Relaxed surfaces of CaK2S2O8 (R-3m)

Miller indices refer to the conventional cell with roughly a = 5.3 Å, c = 20.4 Å. A slab's termination, or an adsorbate's site, needn't be the most stable one. Unless it was free, the lattice is the bulk crystal's, which may come from another functional.

A (0001) slab (2 Ca, 4 K, 16 O and 4 S atoms), relaxed in r2SCAN with the first 10 atoms held:
26
Lattice="5.3824 0 0 -2.6912 4.6613 0 0 0 27.8842" pbc="T T F"
S 0 0 11.835
O 0 1.403 12.332
O -1.476 3.96 12.332
O 1.476 3.96 12.332
K 2.691 1.554 13.279
K 0 3.108 14.605
O 1.215 0.701 15.552
O 4.168 0.701 15.552
O 2.691 3.259 15.552
S 0 0 16.049
K 0 0 7.875
O 2.691 0.153 8.71
O 1.478 2.254 8.71
O 3.904 2.254 8.71
S 2.691 1.554 9.214
O 0 0 10.367
Ca 0 3.108 10.499
O 2.691 1.554 10.683
O 0 3.108 17.201
Ca 2.691 1.554 17.385
O 0 0 17.517
S 0 3.108 18.67
O -1.213 2.407 19.175
O 1.213 2.407 19.175
O 0 4.508 19.175
K 0 0 20.01

A (11-20) slab (4 Ca, 8 K, 32 O and 8 S atoms), relaxed in r2SCAN:
52
Lattice="7.4991 0 0 3.6361 8.4845 0 0 0 26.0631" pbc="T T F"
O 7.538 3.75 7.607
O 3.597 4.734 7.607
K 3.742 2.261 8.512
K 7.393 6.224 8.512
O 6.318 1.937 8.706
O 4.817 6.547 8.706
S 7.412 2.946 8.804
S 3.723 5.539 8.804
O 1.145 2.134 9.077
O 9.99 6.351 9.077
Ca 0 0 9.603
O 7.174 3.842 9.992
O 3.961 4.642 9.992
O 2.19 0.033 10.612
O 8.945 8.452 10.612
K 1.888 2.537 11.627
K 9.247 5.948 11.627
O 6.968 1.337 11.686
O 4.641 2.026 11.724
Ca 5.568 4.242 11.726
O 6.494 6.459 11.724
O 4.167 7.147 11.686
S 5.565 0.864 11.756
S 5.571 7.621 11.756
O 5.391 0.113 13.03
O 7.676 4.129 13.033
O 3.46 4.355 13.033
O 5.744 8.371 13.03
Ca 0 0 14.337
O 8.425 2.217 14.34
S 7.502 3.379 14.307
S 3.633 5.106 14.307
O 2.71 6.268 14.34
K 3.68 1.706 14.436
O 6.099 2.905 14.377
O 5.036 5.579 14.377
K 7.455 6.779 14.436
O 3.377 4.21 15.451
O 7.758 4.275 15.451
O 5.892 0.4 16.072
O 5.243 8.084 16.072
Ca 5.568 4.242 16.46
O 4.422 2.108 16.986
O 6.713 6.376 16.986
S 5.654 1.296 17.259
S 5.481 7.188 17.259
O 6.748 2.305 17.357
O 4.387 6.179 17.357
K 1.825 1.981 17.551
K 9.31 6.503 17.551
O 5.528 0.492 18.456
O 5.607 7.992 18.456
